Relaxed structures: Pnnm Pd2B(110) on I-42d SiO2(100)

3 cells of Pd2B(110) on 2 of SiO2(100), with [1-10] along [001]; the film is strained by +4.9% and +3.8% in the plane and −2.6% along its normal. The learned potential PET-MAD placed the film on the substrate, for up to three pairs of terminations. DFT then relaxed up to 6 Å on each side of the interface, with the rest of the substrate held and the rest of the film rigid, and the same atoms of each slab alone.

The interface (24 B, 64 O, 48 Pd and 32 Si atoms), relaxed in r2SCAN+rVV10:
168
Lattice="0 7.2981 0 -9.7713 0 0 0 0 46.08" pbc="T T F"
O -5.684 0.757 6.703
O -0.798 0.757 6.703
O -8.704 2.741 7.378
O -3.818 2.741 7.378
Si -5.054 1.635 7.762
Si -0.168 1.635 7.762
Si -7.601 3.279 8.341
Si -2.716 3.279 8.341
O -6.146 2.753 8.491
O -1.26 2.753 8.491
O -9.229 1.015 9.139
O -4.343 1.015 9.139
O -7.909 4.591 9.161
O -3.023 4.591 9.161
O -6.028 6.358 9.818
O -1.142 6.358 9.818
Si -9.73 0.046 10.325
Si -4.845 0.046 10.325
Si -7.282 5.525 10.37
Si -2.396 5.525 10.37
O -8.48 6.47 10.861
O -3.594 6.47 10.861
O -5.414 0.913 11.566
O -0.528 0.913 11.566
O -6.803 4.554 11.559
O -1.917 4.554 11.559
O -8.55 2.737 12.265
O -3.664 2.737 12.265
Si -4.886 1.825 12.792
Si 0 1.825 12.792
Si -7.329 3.649 12.792
Si -2.443 3.649 12.792
O -6.107 2.737 13.319
O -1.221 2.737 13.319
O -9.244 0.912 14.013
O -4.359 0.912 14.013
O -7.856 4.561 14.013
O -2.97 4.561 14.013
O -6.107 6.386 14.707
O -1.221 6.386 14.707
Si -4.886 0 15.235
Si 0 0 15.235
Si -7.329 5.474 15.235
Si -2.443 5.474 15.235
O -8.55 6.386 15.762
O -3.664 6.386 15.762
O -5.413 0.912 16.456
O -0.527 0.912 16.456
O -6.801 4.561 16.456
O -1.916 4.561 16.456
O -8.55 2.737 17.15
O -3.664 2.737 17.15
Si -4.886 1.825 17.677
Si 0 1.825 17.677
Si -7.329 3.649 17.677
Si -2.443 3.649 17.677
O -6.107 2.737 18.205
O -1.221 2.737 18.205
O -9.244 0.912 18.899
O -4.359 0.912 18.899
O -7.856 4.561 18.899
O -2.97 4.561 18.899
O -6.107 6.386 19.593
O -1.221 6.386 19.593
Si -4.886 0 20.12
Si 0 0 20.12
Si -7.329 5.474 20.12
Si -2.443 5.474 20.12
O -8.544 6.395 20.648
O -3.671 6.375 20.649
O -5.382 0.941 21.329
O -0.539 0.921 21.332
O -6.857 4.512 21.325
O -1.862 4.593 21.345
O -3.674 2.857 21.97
O -8.572 2.671 22.205
Si -4.845 1.891 22.518
Si -0.064 1.756 22.631
Si -7.333 3.626 22.587
Si -2.428 3.699 22.562
O -6.087 2.743 23.078
O -1.273 2.715 23.117
O -9.454 0.724 23.813
O -4.26 1.048 23.757
O -7.748 4.578 23.813
O -2.925 4.647 23.77
O -6.2 6.688 24.326
Si -7.207 5.585 24.941
Si -4.996 0.302 25.02
O -1.274 6.291 25.02
Si -2.67 5.496 25.111
Si -9.77 7.293 25.248
O -3.865 6.504 25.455
O -8.519 6.28 25.567
O -6.412 4.747 26.11
O -2.727 4.43 26.357
Pd -6.118 1.437 26.779
Pd -3.06 1.624 26.895
Pd -9.612 1.671 26.861
B -6.301 4.724 27.474
B -3 4.569 27.696
B -7.905 1.152 28.046
B -4.64 1.059 28.117
B -1.404 1.081 28.062
B -9.485 4.658 28.193
Pd -4.685 6.141 28.169
Pd -7.936 6.178 28.155
Pd -1.31 6.155 28.217
Pd -7.857 3.33 28.356
Pd -4.725 3.385 28.358
Pd -1.316 3.338 28.562
Pd -3.001 0.784 29.426
Pd -9.523 0.86 29.422
Pd -6.304 0.856 29.409
Pd -3.025 4.947 30.082
Pd -6.305 4.968 30.1
Pd -9.504 5.113 30.211
Pd -7.907 2.531 31.229
Pd -4.643 2.523 31.191
Pd -1.398 2.505 31.259
B -9.535 1.085 31.443
B -6.264 1.118 31.44
B -4.656 4.732 31.383
B -1.415 4.73 31.431
B -3.032 1.083 31.452
B -7.875 4.759 31.47
Pd -7.878 6.994 31.648
Pd -4.659 6.956 31.613
Pd -1.411 6.965 31.662
Pd -9.534 4.426 32.764
Pd -6.276 4.426 32.764
Pd -3.019 4.426 32.764
Pd -9.533 1.505 33.445
Pd -6.276 1.505 33.445
Pd -3.019 1.505 33.445
Pd -7.904 6.368 34.538
Pd -4.647 6.368 34.538
Pd -1.39 6.368 34.538
B -7.906 1.298 34.786
B -4.649 1.298 34.786
B -1.391 1.298 34.786
B -9.536 4.952 34.775
B -6.279 4.952 34.775
B -3.022 4.952 34.775
Pd -7.904 3.533 35.061
Pd -4.647 3.533 35.061
Pd -1.39 3.533 35.061
Pd -9.534 1.081 36.129
Pd -6.277 1.081 36.129
Pd -3.019 1.081 36.129
Pd -9.529 5.445 36.765
Pd -6.272 5.445 36.765
Pd -3.015 5.445 36.765
Pd -7.9 2.86 37.988
Pd -4.643 2.86 37.988
Pd -1.386 2.86 37.988
B -7.9 5.141 38.139
B -4.643 5.141 38.139
B -1.385 5.141 38.139
B -9.531 1.5 38.214
B -6.274 1.5 38.214
B -3.016 1.5 38.214
Pd -7.902 0.088 38.305
Pd -4.645 0.088 38.305
Pd -1.387 0.088 38.305
Pd -9.528 4.867 39.357
Pd -6.271 4.867 39.357
Pd -3.014 4.867 39.357

The strained slab of Pnnm Pd2B(110) alone (24 B and 48 Pd atoms), relaxed in r2SCAN+rVV10:
72
Lattice="0 7.2981 0 -9.7713 0 0 0 0 25.6" pbc="T T F"
Pd -9.51 1.435 6.602
Pd -6.253 1.435 6.602
Pd -2.995 1.435 6.602
Pd -7.882 6.092 7.633
Pd -4.625 6.092 7.633
Pd -1.367 6.092 7.633
B -9.51 4.67 7.723
B -6.253 4.67 7.723
B -2.996 4.67 7.723
B -7.881 1.033 7.81
B -4.624 1.033 7.81
B -1.367 1.033 7.81
Pd -7.881 3.328 7.984
Pd -4.624 3.328 7.984
Pd -1.367 3.328 7.984
Pd -9.51 0.666 9.146
Pd -6.253 0.666 9.146
Pd -2.996 0.666 9.146
Pd -9.511 5.034 9.792
Pd -6.254 5.034 9.792
Pd -2.997 5.034 9.792
Pd -7.882 2.522 10.837
Pd -4.625 2.522 10.837
Pd -1.368 2.522 10.837
B -9.511 1.089 11.141
B -6.254 1.089 11.141
B -2.997 1.089 11.141
B -7.883 4.733 11.113
B -4.625 4.733 11.113
B -1.368 4.733 11.113
Pd -7.882 6.966 11.397
Pd -4.625 6.966 11.397
Pd -1.368 6.966 11.397
Pd -9.512 4.5 12.449
Pd -6.255 4.5 12.449
Pd -2.997 4.5 12.449
Pd -9.511 1.579 13.129
Pd -6.254 1.579 13.129
Pd -2.997 1.579 13.129
Pd -7.882 6.442 14.222
Pd -4.625 6.442 14.222
Pd -1.368 6.442 14.222
B -7.884 1.372 14.47
B -4.627 1.372 14.47
B -1.369 1.372 14.47
B -9.514 5.026 14.459
B -6.257 5.026 14.459
B -3 5.026 14.459
Pd -7.883 3.607 14.745
Pd -4.625 3.607 14.745
Pd -1.368 3.607 14.745
Pd -9.512 1.156 15.813
Pd -6.255 1.156 15.813
Pd -2.998 1.156 15.813
Pd -9.507 5.519 16.449
Pd -6.25 5.519 16.449
Pd -2.993 5.519 16.449
Pd -7.878 2.934 17.672
Pd -4.621 2.934 17.672
Pd -1.364 2.934 17.672
B -7.878 5.215 17.823
B -4.621 5.215 17.823
B -1.363 5.215 17.823
B -9.509 1.574 17.898
B -6.252 1.574 17.898
B -2.994 1.574 17.898
Pd -7.88 0.163 17.989
Pd -4.623 0.163 17.989
Pd -1.365 0.163 17.989
Pd -9.506 4.941 19.041
Pd -6.249 4.941 19.041
Pd -2.992 4.941 19.041
